Relaxed structures from a DFT study of interstitial N at the coincidence interface of Si-terminated CoSi2(111) with Si-terminated 3C-SiC(111)

They can include metastable forms and reference structures, such as a clean host or a free molecule. Learned potentials proposed many of the starting structures, and made any amorphous part.

A slab (C52Co36NSi124, net moment 9.7 μB), relaxed in r2SCAN with the first 53 atoms held:
213
Lattice="11.2757 0 0 -5.6379 9.765 0 0 0 33.52" pbc="T T F"
Si 0.004 0 13.895
Si 6.061 1.487 14.012
Si 0.769 2.977 14.017
Si 3.901 3.776 14.012
Si 6.963 4.503 14.012
Si -1.332 5.278 14.03
Si 1.738 5.97 14.03
Si -3.438 7.615 14.017
Si -0.395 8.283 14.03
Si 2.681 8.939 14.017
Si 2.999 0.852 14.07
Si 9.044 2.168 14.07
Si 4.882 6.745 14.07
C 9.593 0.386 14.632
C 1.181 1.268 14.632
C -0.994 3.494 14.591
C 2.13 4.197 14.561
C -3.062 5.826 14.561
C 3.115 7.154 14.591
C 6.151 8.112 14.632
C -2.11 8.883 14.591
C 0.944 9.508 14.561
C 4.352 2.074 14.696
C 7.309 2.729 14.696
C 5.264 4.963 14.696
C 0.004 6.51 14.671
Si 5.642 3.255 16.244
Si 0.004 0 16.348
Si -1.45 3.329 16.417
Si 2.08 3.745 16.365
Si -3.429 6.095 16.365
Si 3.485 6.842 16.417
Si -2.024 9.36 16.417
Si 1.361 9.69 16.365
Si 0.004 6.51 16.596
Co 0.56 2.131 16.913
Co 3.724 2.077 16.869
Co 7.621 2.183 16.869
Co 5.58 5.505 16.869
Co -4.067 8.218 16.913
Co 3.518 9.182 16.913
Co -1.726 5.23 17.536
Co 1.977 5.653 17.536
Co -0.24 8.648 17.536
Si 2.005 0.775 17.835
Si 9.608 1.346 17.835
Si 5.312 7.645 17.835
Si 5.624 1.184 17.851
Si 0.259 4.25 17.872
Si 3.857 4.306 17.851
Si 7.444 4.276 17.851
Si -2.081 7.419 17.872
Si 1.834 7.861 17.872
N -3.898 9.268 5.495
Si 2.851 0.573 6.532
Si 6.065 1.487 6.462
Si 9.13 2.254 6.455
Si 0.864 3.022 6.546
Si 3.884 3.736 6.476
Si 6.934 4.524 6.462
Si -1.304 5.293 6.463
Si 1.74 6.01 6.501
Si 4.772 6.746 6.547
Si -3.525 7.768 6.53
Si -0.413 8.267 6.542
Si 2.635 9.005 6.468
Si -5.38 9.693 6.531
C 9.647 0.476 6.955
C 4.268 1.928 6.966
C -3.06 5.86 6.961
C 7.378 2.754 7.057
C -0.884 3.535 7.076
C 2.173 4.267 7.107
C 5.198 4.979 7.091
C 0.01 6.51 7.095
C 3.036 7.257 7.096
C 0.902 9.52 7.087
C 1.286 1.326 7.229
C 6.03 7.961 7.229
C -2.091 8.747 7.226
Si 9.577 0.49 8.938
Si -3.038 5.791 8.948
Si 4.313 1.978 8.952
Si 7.378 2.75 8.963
Si -0.874 3.518 8.98
Si 2.174 4.267 9.01
Si 5.209 4.999 8.996
Si 0.004 6.509 8.998
Si 3.038 7.262 8.998
Si 0.878 9.514 8.993
Si 1.296 1.283 9.069
Si 6.067 7.997 9.07
Si -2.139 8.759 9.067
C 4.782 0.259 9.633
C 7.83 0.994 9.573
C -0.455 1.768 9.606
C 2.611 2.522 9.632
C 5.631 3.233 9.572
C 8.667 4.021 9.577
C 0.432 4.76 9.608
C 3.481 5.517 9.622
C 6.519 6.244 9.627
C -1.726 7.001 9.624
C 1.304 7.76 9.608
C 4.333 8.51 9.612
C -3.89 9.275 9.636
Si 4.765 0.263 11.529
Si 7.813 0.975 11.494
Si -0.464 1.759 11.492
Si 2.595 2.531 11.524
Si 5.638 3.245 11.486
Si 8.675 3.997 11.503
Si 0.425 4.759 11.507
Si 3.489 5.524 11.525
Si 6.541 6.257 11.52
Si -1.724 7.009 11.516
Si 1.306 7.752 11.507
Si 4.343 8.502 11.496
Si -3.887 9.285 11.511
C -0.001 0.006 12.046
C 6.069 1.501 12.115
C 9.08 2.223 12.136
C 0.832 3.007 12.111
C 3.92 3.775 12.123
C 6.949 4.487 12.115
C -1.304 5.26 12.13
C 1.734 6.002 12.128
C 4.822 6.761 12.143
C -3.443 7.542 12.12
C -0.423 8.263 12.129
C 2.62 8.982 12.113
C 3.024 0.797 12.152
Si 0.163 2.143 19.316
Si 3.759 2.14 19.304
Si 7.553 2.185 19.304
Si 5.617 5.448 19.305
Si -3.857 8.559 19.317
Si 3.708 8.833 19.316
Si 1.872 5.367 19.683
Si -1.924 5.47 19.683
Si 0.063 8.709 19.683
Co 1.945 0.964 20.085
Co 5.684 1.142 20.128
Co 9.478 1.202 20.085
Co -0.04 4.3 20.15
Co 3.785 4.282 20.125
Co 7.458 4.354 20.127
Co 5.505 7.607 20.085
Co 1.941 7.583 20.151
Co -1.89 7.66 20.151
Si 0.005 0.003 20.915
Si 7.595 0.066 20.938
Si 1.9 3.163 20.936
Si 7.431 6.547 20.937
Si 3.815 0.048 20.997
Si 5.642 3.261 20.97
Si 9.339 3.282 20.996
Si 3.773 6.448 20.995
Si 0.004 6.514 21.005
Si 1.896 1.062 22.445
Si 9.425 1.109 22.445
Si 5.619 7.605 22.445
Si 5.658 1.099 22.478
Si 0.001 4.334 22.485
Si 3.77 4.329 22.477
Si 7.512 4.349 22.478
Si -1.875 7.61 22.486
Si 1.899 7.598 22.486
Co 0.009 0.003 23.216
Co 7.546 0.008 23.213
Co 1.881 3.24 23.212
Co -3.763 6.53 23.213
Co 3.784 0.009 23.257
Co -1.883 3.27 23.256
Co 5.646 3.26 23.254
Co 0.008 6.514 23.252
Co 3.763 6.496 23.255
Si 0 2.173 24.03
Si 3.762 2.174 24.04
Si 7.529 2.171 24.04
Si 5.648 5.435 24.039
Si -3.746 8.692 24.032
Si 3.771 8.676 24.031
Si -1.878 5.444 24.054
Si 1.878 5.416 24.053
Si 0.024 8.682 24.054
Si 0.009 0.004 25.533
Si 7.53 0.004 25.531
Si 1.885 3.256 25.53
Si -3.751 6.518 25.531
Si 0.009 6.514 25.548
Si 3.773 0.001 25.554
Si -1.871 3.265 25.554
Si 5.646 3.259 25.563
Si 3.762 6.511 25.552
Co 0.01 2.172 26.315
Co 3.765 2.178 26.323
Co 7.523 2.171 26.324
Co -1.879 5.438 26.343
Co 1.885 5.418 26.342
Co 5.651 5.43 26.323
Co -3.753 8.684 26.317
Co 0.02 8.687 26.343
Co 3.769 8.687 26.316
Si 1.889 1.087 26.974
Si 5.645 1.089 26.991
Si 9.407 1.091 26.976
Si 0 4.342 26.996
Si 3.769 4.346 26.989
Si 7.527 4.342 26.99
Si -1.867 7.609 26.997
Si 1.896 7.592 26.996
Si 5.645 7.6 26.975
